Relaxed structures from a DFT study of interstitial H in amorphous In-Ga-Zn oxide (In:Ga:Zn = 2:3:1)

They can include metastable forms and reference structures, such as a clean host or a free molecule. Learned potentials proposed many of the starting structures, and made any amorphous part.

A periodic cell (Ga36HIn24O102Zn12, charge +1), relaxed in r2SCAN:
175
Lattice="12.9229 0 0 0 12.9229 0 0 0 12.9229" pbc="T T T"
Zn 12.549 3.454 0.043
O 7.446 8.428 0.101
O 3.57 2.356 0.188
Ga 2.854 4.083 0.226
Zn 6.221 4.509 0.446
O 1.129 4.598 0.466
O 1.798 7.757 0.544
O 8.618 2.693 0.663
Zn 1.229 11.338 0.684
Ga 9.505 4.288 0.784
O 8.065 5.532 0.791
Zn 10.421 11.567 0.907
O 6.304 1.136 1.042
Ga 12.16 8.826 1.01
Ga 2.923 9.096 1.149
O 5.726 10.981 1.085
O 11.658 2.16 1.243
O 4.561 8.409 1.211
O 10.476 9.616 1.22
O 3.784 12.658 1.157
O 1.141 0.246 1.342
Ga 7.071 12.306 1.271
Ga 2.718 1.173 1.43
Zn 4.768 6.597 1.497
O 3.625 5.095 1.593
O 8.862 12.798 1.606
In 1.09 6.192 1.806
In 6.436 9.131 1.812
Ga 7.314 2.397 1.904
O 12.148 7.201 1.865
O 0.186 10.163 1.922
Ga 12.529 0.791 2.083
O 6.111 3.77 2.169
O 9.852 4.435 2.632
O 2.888 10.261 2.605
O 11.382 12.324 2.591
O 2.569 2.529 2.672
Zn 7.884 6.051 2.717
O 6.331 7.183 2.726
O 8.155 10.004 2.66
Zn 11.366 3.102 2.889
O 12.765 4.574 2.882
Ga 9.682 9.075 2.851
In 4.516 11.562 2.884
In 4.18 3.779 3.186
O 6.538 12.379 3.17
In 11.152 6.076 3.305
O 9.384 7.269 3.35
In 9.586 0.313 3.495
O 2.026 7.152 3.45
O 0.178 1.787 3.586
O 7.943 1.947 3.592
Ga 12.356 10.773 3.561
Ga 1.082 3.43 3.7
O 5.69 9.878 3.893
Zn 2.296 9.089 3.955
O 10.889 9.752 4.119
Zn 7.388 10.849 4.241
O 4.225 0.273 4.28
O 10.539 1.99 4.412
O 2.474 4.393 4.438
O 4.724 5.811 4.435
In 6.207 1.025 4.49
O 7.537 5.174 4.577
In 5.494 7.91 4.553
In 8.973 3.468 4.683
O 5.381 2.982 4.766
Ga 2.926 6.211 4.753
O 12.646 12.123 4.844
O 0.702 9.72 4.879
O 12.285 6.404 4.98
O 8.714 12.117 4.986
O 10.12 5.129 5.288
O 3.573 8.319 5.306
Ga 5.919 4.65 5.37
In 12.451 1.298 5.504
O 0.084 3.518 5.575
In 8.649 6.709 5.616
O 8.64 8.79 5.656
In 3.384 1.05 5.932
In 0.483 7.76 5.942
Ga 0.987 11.402 5.975
Ga 11.807 4.954 6.145
In 10.484 9.6 6.221
O 2.772 10.911 6.278
O 1.43 0.474 6.42
O 2.142 6.231 6.413
O 6.507 7.565 6.367
O 6.571 0.517 6.483
O 8.091 3.206 6.632
O 3.311 2.895 6.785
Ga 8.511 12.216 6.811
In 1.655 4.176 6.851
H 3.17 11.582 6.906
Ga 3.402 9.178 6.958
O 7.116 10.875 6.96
O 5.532 4.996 7.098
O 11.946 8.54 7.191
Ga 7.489 9.036 7.273
O 10.079 11.317 7.331
O 11.712 1.12 7.439
O 10.914 3.819 7.457
O 12.843 5.733 7.497
O 1.69 8.568 7.54
O 0.037 11.079 7.538
Ga 7.236 1.833 7.624
Ga 5.591 11.788 7.631
O 3.988 12.816 7.62
O 8.687 6.026 7.651
Ga 9.16 4.248 7.777
O 4.708 10.104 7.941
O 8.691 0.742 8.023
Ga 5.702 6.627 7.953
O 4.042 7.553 8.113
O 9.114 9.006 8.229
Zn 1.848 1.1 8.348
Ga 2.32 6.784 8.328
Ga 12.076 12.474 8.329
O 0.859 2.79 8.372
In 4.391 3.661 8.435
Ga 11.951 2.736 8.541
Ga 0.123 9.449 8.492
O 2.608 4.898 8.721
O 6.228 2.705 8.855
O 6.682 7.997 8.894
Ga 9.846 10.599 9.14
O 6.052 12.707 9.168
Ga 12.427 6.033 9.253
In 8.862 7.252 9.416
O 0.644 0.006 9.466
O 3.334 1.988 9.513
O 8.99 3.751 9.539
Ga 9.652 0.861 9.628
O 5.381 5.388 9.624
O 11.495 9.752 9.607
O 10.783 12.309 9.638
Ga 4.338 0.419 9.712
O 1.024 7.025 9.723
In 4.888 8.979 9.721
O 10.946 6.86 9.921
O 1.378 9.803 9.883
O 8.256 11.147 9.933
O 12.388 4.338 9.962
O 11.075 2.008 10.05
In 1.586 3.599 10.265
In 7.067 4.087 10.263
Ga 1.535 11.539 10.457
O 3.308 11.99 10.484
Zn 10.56 3.968 10.71
Ga 7.166 12.598 10.698
O 3.639 7.675 10.845
O 8.348 1.119 10.875
O 7.971 5.969 10.855
Ga 11.135 8.469 10.887
Ga 4.364 5.996 11.078
O 9.315 8.633 11.052
O 5.692 10.203 11.13
O 5.345 0.376 11.448
In 12.385 0.636 11.38
O 3.133 4.66 11.422
In 1.622 8.327 11.404
In 7.773 9.935 11.626
O 0.655 2.353 11.678
O 6.076 3.313 11.903
O 0.488 11.834 11.901
O 12.461 8.545 12.125
In 4.394 11.439 12.325
Ga 7.449 6.757 12.395
O 7.655 11.882 12.411
O 10.842 4.408 12.526
O 5.6 6.152 12.52
O 10.788 12.908 12.513
Ga 5.269 1.801 12.566
O 2.633 10.207 12.612
Zn 9.202 1.006 12.735

A periodic cell (Ga36HIn24O102Zn12, charge +1), relaxed in HSE06:
175
Lattice="12.9229 0 0 0 12.9229 0 0 0 12.9229" pbc="T T T"
Zn 12.558 3.48 0.061
O 7.417 8.421 0.096
O 3.58 2.351 0.174
Ga 2.859 4.075 0.23
Zn 6.239 4.495 0.431
O 1.146 4.614 0.49
O 1.784 7.781 0.53
O 8.633 2.701 0.682
Zn 1.246 11.356 0.698
Ga 9.508 4.3 0.794
O 8.068 5.54 0.791
Zn 10.442 11.6 0.91
O 6.327 1.136 1.023
Ga 12.163 8.837 1.006
Ga 2.927 9.102 1.139
O 5.723 10.983 1.09
O 4.556 8.406 1.202
O 10.489 9.639 1.219
O 3.792 12.66 1.161
O 11.703 2.177 1.27
Ga 7.072 12.306 1.267
O 1.157 0.261 1.364
Ga 2.736 1.179 1.425
Zn 4.777 6.597 1.49
O 3.661 5.076 1.578
O 8.863 12.801 1.613
In 1.089 6.216 1.796
In 6.419 9.13 1.803
Ga 7.322 2.39 1.907
O 12.157 7.213 1.865
O 0.181 10.176 1.924
Ga 12.554 0.807 2.116
O 6.107 3.748 2.149
O 2.582 2.553 2.643
O 9.874 4.458 2.632
O 8.141 9.98 2.646
O 2.899 10.247 2.61
O 11.389 12.353 2.604
Zn 7.896 6.094 2.717
O 6.323 7.199 2.738
Ga 9.684 9.086 2.832
Zn 11.378 3.122 2.901
O 12.78 4.587 2.894
In 4.512 11.566 2.879
In 4.191 3.782 3.178
O 6.524 12.401 3.159
In 11.165 6.092 3.302
O 9.41 7.282 3.33
O 2.059 7.142 3.418
In 9.584 0.322 3.497
O 0.214 1.795 3.616
O 7.949 1.959 3.597
Ga 12.355 10.781 3.559
Ga 1.104 3.442 3.684
O 5.679 9.882 3.88
Zn 2.284 9.081 3.96
O 10.877 9.779 4.107
Zn 7.379 10.866 4.197
O 4.234 0.281 4.282
O 10.546 1.993 4.399
O 2.493 4.386 4.44
O 4.722 5.826 4.439
In 6.206 1.041 4.486
O 7.55 5.186 4.581
In 5.483 7.927 4.556
O 5.4 3.003 4.744
In 8.987 3.475 4.682
Ga 2.921 6.212 4.749
O 12.684 12.125 4.833
O 0.691 9.701 4.892
O 12.288 6.412 4.972
O 8.724 12.096 4.961
O 10.131 5.13 5.291
O 3.563 8.308 5.318
Ga 5.921 4.67 5.356
In 12.476 1.295 5.508
O 0.097 3.531 5.594
In 8.662 6.687 5.636
O 8.65 8.745 5.679
In 3.385 1.003 5.943
In 0.442 7.757 5.979
Ga 0.981 11.38 5.986
Ga 11.824 4.964 6.146
In 10.456 9.634 6.186
O 2.754 10.877 6.301
O 1.441 0.462 6.442
O 6.679 0.544 6.442
O 2.12 6.213 6.402
O 6.482 7.574 6.364
O 8.138 3.227 6.629
O 3.319 2.855 6.777
In 1.686 4.151 6.829
Ga 8.439 12.244 6.779
H 3.177 11.55 6.902
Ga 3.368 9.136 6.982
O 7.07 10.854 6.954
O 5.531 4.99 7.09
O 11.909 8.595 7.174
Ga 7.478 9.017 7.268
O 9.988 11.301 7.305
O 11.738 1.129 7.429
O 10.934 3.844 7.469
O 12.819 5.799 7.497
O 0.017 11.098 7.546
Ga 7.28 1.86 7.604
O 1.65 8.545 7.563
O 4.029 12.763 7.579
O 8.702 6.033 7.66
Ga 5.561 11.691 7.695
Ga 9.182 4.263 7.788
Ga 5.668 6.621 7.939
O 8.7 0.746 8.03
O 4.655 10.052 7.996
O 4.003 7.519 8.116
Ga 2.288 6.75 8.32
O 9.061 8.998 8.263
Zn 1.851 1.119 8.367
O 0.864 2.806 8.382
In 4.397 3.636 8.417
Ga 12.103 12.507 8.351
Ga 11.957 2.741 8.533
Ga 0.078 9.474 8.498
O 2.606 4.87 8.699
O 6.246 2.714 8.822
O 6.644 7.967 8.892
Ga 9.82 10.607 9.106
O 6.048 12.669 9.18
Ga 12.405 6.05 9.255
In 8.847 7.251 9.427
O 0.654 0.013 9.487
O 3.371 1.956 9.479
O 8.985 3.764 9.544
Ga 9.66 0.851 9.625
O 5.357 5.356 9.619
O 11.451 9.746 9.606
O 10.777 12.299 9.601
Ga 4.353 0.4 9.726
O 1.033 6.979 9.749
In 4.887 8.934 9.753
O 10.932 6.872 9.925
O 1.328 9.802 9.903
O 11.085 2.001 10.034
O 12.38 4.354 9.952
O 8.259 11.137 9.956
In 7.056 4.09 10.244
In 1.554 3.651 10.259
Ga 1.54 11.534 10.477
O 3.311 11.979 10.486
Zn 10.563 3.957 10.712
Ga 7.181 12.584 10.702
O 7.943 5.97 10.845
O 8.363 1.095 10.878
O 3.63 7.655 10.854
Ga 11.104 8.476 10.897
Ga 4.355 5.974 11.075
O 9.287 8.598 11.087
O 5.686 10.178 11.137
In 12.412 0.666 11.402
O 3.109 4.654 11.421
In 1.603 8.309 11.394
O 5.348 0.366 11.452
In 7.764 9.924 11.631
O 0.652 2.391 11.666
O 6.099 3.298 11.887
O 0.508 11.871 11.916
O 12.443 8.547 12.121
In 4.406 11.43 12.326
Ga 7.441 6.753 12.39
O 7.648 11.861 12.415
O 10.808 0.018 12.506
O 10.836 4.4 12.528
O 5.598 6.134 12.511
Ga 5.282 1.799 12.558
O 2.643 10.227 12.618
Zn 9.205 1.015 12.735

A periodic cell (Ga36HIn24O102Zn12, charge +1), relaxed in r2SCAN:
175
Lattice="12.9229 0 0 0 12.9229 0 0 0 12.9229" pbc="T T T"
Zn 12.535 3.462 0.04
O 7.43 8.435 0.102
O 3.57 2.366 0.172
Ga 2.853 4.103 0.232
Zn 6.242 4.509 0.444
O 1.118 4.596 0.457
O 1.776 7.729 0.518
O 8.608 2.686 0.683
Ga 9.501 4.282 0.791
O 8.066 5.536 0.801
Zn 1.503 11.351 0.944
Ga 12.165 8.85 1.036
Zn 10.381 11.552 0.964
O 6.26 1.129 1.069
Ga 2.938 9.024 1.12
O 5.676 10.996 1.113
O 1.042 0.311 1.151
O 11.593 2.184 1.231
O 10.462 9.606 1.244
O 3.607 12.59 1.167
O 4.57 8.369 1.256
Ga 7.05 12.308 1.282
Ga 2.652 1.205 1.369
O 3.605 5.098 1.62
Zn 4.812 6.556 1.556
O 8.845 12.809 1.607
In 1.083 6.178 1.81
O 12.144 7.204 1.846
In 6.429 9.141 1.821
Ga 7.292 2.388 1.916
O 0.152 10.222 1.93
Ga 12.468 0.791 2.037
O 6.082 3.759 2.155
O 2.828 10.266 2.53
O 2.505 2.566 2.603
O 9.845 4.448 2.638
O 11.34 12.34 2.612
Zn 7.893 6.055 2.727
O 8.136 10.03 2.672
O 6.354 7.205 2.761
Zn 11.351 3.106 2.901
O 12.758 4.573 2.883
Ga 9.652 9.079 2.87
In 4.472 11.572 2.917
In 4.15 3.739 3.19
O 6.513 12.401 3.182
In 11.147 6.084 3.301
O 2.016 7.169 3.432
O 9.38 7.275 3.362
In 9.55 0.318 3.521
O 0.153 1.761 3.553
O 7.92 1.944 3.608
Ga 12.324 10.76 3.596
Ga 1.065 3.411 3.698
O 5.665 9.901 3.893
Zn 2.266 9.153 3.962
O 10.835 9.774 4.14
O 4.174 0.35 4.205
Zn 7.355 10.88 4.249
O 10.522 1.994 4.418
O 4.708 5.842 4.422
In 6.152 1.056 4.505
O 2.465 4.376 4.463
O 7.538 5.173 4.576
In 5.474 7.936 4.583
O 5.388 3.025 4.744
In 8.956 3.465 4.697
Ga 2.911 6.222 4.727
O 0.615 9.671 4.854
O 12.618 12.111 4.862
O 12.267 6.411 4.978
O 8.662 12.145 5.025
Ga 5.905 4.683 5.347
O 10.109 5.121 5.301
O 3.551 8.366 5.292
In 12.431 1.29 5.498
O 0.081 3.503 5.564
In 8.635 6.703 5.632
O 8.645 8.786 5.689
In 0.495 7.75 5.939
O 2.813 11.091 5.87
In 3.334 0.657 6.014
Ga 1.013 11.423 5.962
Ga 11.811 4.948 6.141
In 10.505 9.56 6.247
O 2.138 6.234 6.393
O 6.524 7.537 6.362
O 1.325 0.474 6.481
O 6.404 0.515 6.512
O 8.088 3.161 6.645
O 3.256 2.66 6.823
In 1.711 4.113 6.806
Ga 3.304 9.522 6.765
Ga 8.537 12.15 6.856
O 7.111 10.876 7.033
O 5.518 4.972 7.087
O 11.976 8.522 7.227
Ga 7.503 9.029 7.303
O 10.127 11.298 7.346
O 11.68 1.126 7.45
O 10.916 3.824 7.466
O 12.849 5.728 7.475
O 1.749 8.664 7.474
Ga 7.192 1.792 7.622
O 0.104 11.085 7.567
O 8.677 6.004 7.666
Ga 5.55 11.818 7.695
Ga 9.152 4.222 7.777
O 4.641 10.151 7.893
O 3.956 12.895 7.887
O 8.658 0.704 8.023
Ga 5.714 6.601 7.961
O 4.096 7.512 8.167
O 9.156 9 8.246
Ga 2.385 6.806 8.26
Ga 12.126 12.492 8.313
Zn 1.928 1.162 8.352
O 0.859 2.797 8.385
In 4.38 3.606 8.379
Ga 11.96 2.743 8.537
Ga 0.173 9.435 8.484
O 2.626 4.89 8.67
O 6.22 2.685 8.867
O 6.709 8.012 8.878
Ga 12.466 6.038 9.228
Ga 9.897 10.592 9.159
O 6.098 12.71 9.223
In 8.88 7.237 9.421
O 0.667 0.039 9.523
O 8.992 3.744 9.547
Ga 9.665 0.862 9.604
O 3.34 2.08 9.64
O 5.404 5.378 9.629
O 1.044 7.099 9.633
In 4.845 8.96 9.642
O 11.55 9.77 9.645
O 10.837 12.33 9.644
Ga 4.367 0.486 9.762
O 10.982 6.853 9.932
O 1.422 9.819 9.882
O 11.074 2.028 10.049
O 12.421 4.363 9.986
O 8.321 11.149 9.962
In 7.062 4.093 10.249
In 1.626 3.589 10.264
Ga 1.596 11.554 10.38
O 3.285 12.108 10.615
Zn 10.571 4.011 10.697
Ga 7.209 12.598 10.73
O 8.415 1.092 10.915
O 7.984 5.969 10.866
O 3.655 7.686 10.883
Ga 11.145 8.455 10.891
Ga 4.38 6.003 11.071
O 9.327 8.612 11.066
O 5.663 10.173 11.075
In 12.361 0.679 11.356
O 3.121 4.698 11.433
In 1.652 8.314 11.387
O 5.372 0.379 11.485
In 7.745 9.902 11.587
O 0.651 2.34 11.687
H 12.718 10.94 11.77
O 6.104 3.313 11.905
O 0.428 11.67 11.886
O 12.475 8.703 12.123
In 4.418 11.415 12.324
Ga 7.446 6.758 12.402
O 7.621 11.83 12.431
O 10.83 4.418 12.524
O 5.604 6.148 12.534
Ga 5.277 1.824 12.567
O 2.642 10.187 12.616
O 10.851 12.874 12.55
Zn 9.272 1.022 12.77

A periodic cell (Ga36HIn24O102Zn12, charge +1), relaxed in HSE06:
175
Lattice="12.9229 0 0 0 12.9229 0 0 0 12.9229" pbc="T T T"
Zn 12.548 3.491 0.055
O 7.4 8.421 0.103
O 3.582 2.359 0.176
Ga 2.858 4.091 0.232
Zn 6.27 4.489 0.43
O 1.138 4.618 0.47
O 1.745 7.763 0.507
O 8.624 2.703 0.703
Ga 9.507 4.3 0.802
O 8.073 5.547 0.802
Ga 12.18 8.861 1.027
Zn 1.539 11.369 0.973
Zn 10.406 11.587 0.961
O 6.283 1.132 1.059
Ga 2.937 9.033 1.104
O 5.673 10.999 1.116
O 1.061 0.328 1.174
O 11.637 2.2 1.249
O 4.561 8.366 1.214
O 10.484 9.63 1.225
O 3.609 12.582 1.187
Ga 7.056 12.309 1.284
Ga 2.676 1.206 1.38
Zn 4.804 6.56 1.537
O 3.637 5.074 1.604
O 8.854 12.819 1.611
In 1.079 6.199 1.801
O 12.152 7.217 1.843
In 6.402 9.132 1.808
Ga 7.306 2.384 1.923
O 0.159 10.233 1.932
Ga 12.492 0.807 2.06
O 6.089 3.745 2.142
O 2.842 10.244 2.541
O 2.537 2.564 2.611
O 9.874 4.466 2.639
O 8.121 10.002 2.628
O 11.351 12.368 2.618
Zn 7.891 6.101 2.724
O 6.325 7.213 2.769
Ga 9.654 9.087 2.825
Zn 11.368 3.119 2.909
O 12.782 4.573 2.878
In 4.485 11.56 2.909
In 4.168 3.751 3.184
O 6.518 12.415 3.175
In 11.156 6.101 3.294
O 9.401 7.292 3.333
O 2.077 7.15 3.382
In 9.549 0.322 3.528
O 0.183 1.768 3.581
O 7.937 1.96 3.613
Ga 12.322 10.769 3.586
Ga 1.089 3.417 3.681
O 5.656 9.891 3.877
Zn 2.237 9.12 3.959
O 10.82 9.796 4.103
Zn 7.36 10.873 4.196
O 4.216 0.295 4.251
O 10.531 1.998 4.41
O 4.698 5.849 4.442
In 6.164 1.07 4.505
O 2.485 4.362 4.472
O 7.552 5.193 4.578
In 5.451 7.942 4.587
O 5.406 3.037 4.726
In 8.983 3.489 4.688
Ga 2.894 6.226 4.739
O 12.335 6.388 4.922
O 0.601 9.659 4.862
O 12.626 12.112 4.858
O 8.719 12.061 4.985
Ga 5.913 4.698 5.337
O 10.134 5.152 5.294
O 3.528 8.348 5.314
In 12.448 1.291 5.501
O 0.102 3.52 5.584
In 8.646 6.699 5.647
O 8.626 8.761 5.7
O 2.776 11.06 5.946
In 3.318 0.548 6.022
In 0.4 7.745 6.006
Ga 0.978 11.381 5.969
Ga 11.845 4.973 6.134
In 10.427 9.672 6.18
O 6.698 0.548 6.439
O 2.1 6.189 6.395
O 6.491 7.535 6.359
O 1.326 0.461 6.503
O 8.154 3.231 6.638
In 1.787 4.049 6.748
O 3.282 2.583 6.823
Ga 3.242 9.464 6.807
Ga 8.389 12.237 6.803
O 7.028 10.845 7.029
O 5.517 4.952 7.08
O 11.884 8.645 7.178
Ga 7.474 9.004 7.301
O 9.968 11.32 7.327
O 11.71 1.156 7.443
O 10.951 3.866 7.467
O 12.748 5.912 7.463
O 1.671 8.631 7.501
Ga 7.29 1.864 7.602
O 0.067 11.122 7.58
O 8.704 6.038 7.67
Ga 9.199 4.272 7.786
Ga 5.518 11.658 7.82
O 4.09 12.872 7.835
Ga 5.668 6.584 7.946
O 4.545 10.069 7.987
O 8.695 0.743 8.055
O 4.041 7.46 8.184
Ga 2.34 6.747 8.256
O 9.077 9.003 8.284
Ga 12.161 12.553 8.343
Zn 1.932 1.201 8.35
O 0.864 2.826 8.373
In 4.397 3.564 8.366
Ga 11.968 2.768 8.533
Ga 0.087 9.479 8.482
O 2.628 4.835 8.636
O 6.25 2.685 8.835
O 6.656 7.971 8.874
Ga 9.853 10.617 9.11
Ga 12.429 6.065 9.238
O 6.108 12.64 9.264
In 8.86 7.247 9.434
O 0.694 0.056 9.542
O 8.993 3.771 9.542
Ga 9.685 0.858 9.619
O 3.368 2.036 9.608
O 5.38 5.339 9.626
O 11.478 9.766 9.64
O 10.846 12.329 9.616
O 1.064 7.016 9.681
In 4.831 8.878 9.694
Ga 4.391 0.458 9.757
O 12.408 4.375 9.948
O 1.343 9.813 9.897
O 11.095 2.03 10.042
O 10.958 6.87 9.958
O 8.334 11.147 10.01
In 1.61 3.625 10.241
In 7.058 4.094 10.233
Ga 1.604 11.543 10.388
O 3.308 12.062 10.573
Zn 10.574 4.01 10.7
Ga 7.239 12.591 10.751
O 8.441 1.078 10.936
O 7.953 5.97 10.853
O 3.633 7.646 10.915
Ga 11.098 8.474 10.91
Ga 4.373 5.965 11.073
O 9.285 8.571 11.112
O 5.656 10.123 11.088
In 12.393 0.715 11.369
O 3.109 4.666 11.425
In 1.62 8.288 11.371
O 5.359 0.37 11.494
In 7.731 9.891 11.601
O 0.656 2.384 11.668
H 12.725 10.992 11.786
O 6.129 3.293 11.89
O 0.446 11.708 11.888
O 12.454 8.703 12.114
In 4.435 11.401 12.313
Ga 7.439 6.753 12.396
O 7.606 11.81 12.444
O 10.828 4.415 12.527
O 5.603 6.121 12.526
O 10.882 12.912 12.543
Ga 5.288 1.819 12.565
O 2.653 10.214 12.618
Zn 9.29 1.042 12.783

A periodic cell (Ga36HIn24O102Zn12, charge -1), relaxed in r2SCAN:
175
Lattice="12.9229 0 0 0 12.9229 0 0 0 12.9229" pbc="T T T"
O 3.556 2.296 0.133
Zn 12.581 3.483 0.105
O 7.455 8.423 0.067
Ga 2.882 4.035 0.199
O 1.194 4.621 0.481
O 8.69 2.681 0.637
Zn 5.878 4.639 0.6
O 1.655 7.803 0.57
Zn 1.202 11.328 0.676
Ga 9.501 4.325 0.761
O 8.108 5.58 0.815
Ga 12.167 8.796 0.99
Zn 10.475 11.552 0.952
O 6.341 1.131 1.116
O 4.48 8.314 1.121
O 5.705 10.942 1.071
O 11.704 2.131 1.24
Ga 2.86 9.076 1.193
O 10.47 9.585 1.167
O 3.804 12.654 1.208
O 1.136 0.259 1.275
Ga 7.095 12.242 1.301
Ga 2.725 1.158 1.421
O 3.962 4.87 1.464
O 8.887 12.76 1.616
In 1.005 6.184 1.837
In 6.347 9.052 1.756
Ga 7.381 2.438 1.878
O 12.086 7.181 1.89
O 0.132 10.18 1.877
Zn 4.333 6.675 2.017
Ga 12.544 0.752 2.108
O 6.282 3.84 2.276
O 8.086 9.984 2.549
O 2.609 2.548 2.629
O 9.875 4.405 2.608
O 2.882 10.266 2.609
Zn 7.78 5.986 2.733
O 11.383 12.334 2.652
O 12.798 4.496 2.831
O 6.241 7.163 2.773
Ga 9.621 9.065 2.768
Zn 11.36 3.078 2.875
In 4.528 11.553 2.924
O 2.541 6.878 3.105
O 6.576 12.264 3.165
In 4.266 3.693 3.256
O 9.307 7.274 3.317
In 11.07 6.065 3.352
In 9.594 0.275 3.524
O 0.255 1.735 3.582
O 8.01 1.934 3.562
Ga 12.429 10.564 3.649
Ga 1.128 3.397 3.676
O 5.614 9.824 3.86
O 10.742 9.844 4.077
Zn 2.411 9.399 4.209
O 4.32 0.285 4.293
Zn 7.42 10.672 4.276
O 10.594 1.951 4.416
In 6.38 0.897 4.52
O 2.516 4.319 4.497
O 4.775 5.714 4.476
O 7.588 5.185 4.645
In 5.548 7.896 4.623
O 0.549 9.235 4.573
In 8.991 3.42 4.713
O 5.486 2.913 4.797
Ga 2.979 6.199 4.774
O 12.471 6.21 4.845
O 12.85 11.986 4.825
O 8.403 12.452 5.078
O 10.182 5.032 5.236
O 3.583 8.173 5.312
Ga 5.986 4.587 5.427
In 12.511 1.251 5.474
O 8.26 9.292 5.521
O 0.127 3.451 5.599
In 8.674 6.745 5.678
O 2.76 10.711 5.806
H 10.259 7.519 5.911
In 0.357 7.666 5.993
In 3.686 1.02 6.066
Ga 11.837 4.872 6.104
Ga 1.237 11.649 6.071
In 10.319 9.462 6.161
O 1.572 0.581 6.359
O 2.108 6.188 6.396
O 6.595 7.53 6.402
O 6.078 0.697 6.599
O 8.057 3.146 6.658
In 1.756 4.103 6.793
O 3.431 2.874 6.873
Ga 3.328 9.253 6.882
Ga 8.514 12.149 6.885
O 5.554 4.991 7.133
O 11.966 8.706 7.183
O 6.995 11.026 7.156
Ga 7.392 9.162 7.26
O 10.075 11.258 7.264
O 11.763 1.096 7.405
O 12.721 5.84 7.437
O 10.9 3.779 7.458
O 1.689 8.556 7.522
O 0.236 11.193 7.582
Ga 7.115 1.818 7.676
O 8.596 5.934 7.704
Ga 9.136 4.179 7.824
Ga 5.407 11.861 7.759
O 4.58 10.149 7.942
O 3.787 12.905 7.932
O 8.588 0.722 8.024
Ga 5.731 6.621 7.99
O 4.062 7.543 8.103
O 9.072 8.978 8.113
O 0.906 2.766 8.35
Ga 2.334 6.796 8.306
Zn 1.956 1.081 8.353
Ga 12.142 12.501 8.368
Ga 11.993 2.725 8.516
In 4.422 3.717 8.529
Ga 0.169 9.516 8.454
O 2.59 4.916 8.698
O 6.652 8.066 8.901
O 6.246 2.749 8.97
Ga 9.845 10.581 9.104
Ga 12.412 6.049 9.222
O 6.011 12.784 9.241
In 8.836 7.253 9.376
O 0.67 0.078 9.521
Ga 9.639 0.873 9.604
O 8.997 3.688 9.594
O 5.399 5.424 9.648
O 11.512 9.789 9.577
O 10.752 12.308 9.557
O 3.343 2.124 9.671
O 1.009 7.035 9.696
In 4.821 8.986 9.698
Ga 4.308 0.516 9.854
O 12.4 4.337 9.903
O 10.929 6.878 9.887
O 1.405 9.833 9.88
O 8.256 11.149 9.911
O 11.105 1.981 10.021
In 1.619 3.59 10.247
In 7.089 4.107 10.388
Ga 1.531 11.565 10.481
O 3.27 12.091 10.635
Zn 10.601 3.937 10.712
Ga 7.166 12.602 10.717
O 3.578 7.69 10.825
Ga 11.125 8.49 10.834
O 8.373 1.099 10.892
O 8.037 5.975 10.862
O 9.307 8.702 10.934
Ga 4.363 6.043 11.1
O 5.65 10.218 11.095
In 12.412 0.677 11.443
O 3.139 4.688 11.415
In 1.591 8.339 11.404
O 5.372 0.388 11.528
In 7.733 9.924 11.593
O 0.654 2.404 11.696
O 0.431 11.804 11.895
O 6.092 3.363 12.05
O 12.425 8.525 12.092
O 5.635 6.191 12.431
Ga 7.434 6.724 12.409
In 4.38 11.427 12.372
O 7.649 11.859 12.414
O 10.875 4.409 12.524
O 10.806 12.877 12.511
Ga 5.317 1.811 12.638
O 2.606 10.194 12.638
Zn 9.23 0.976 12.755
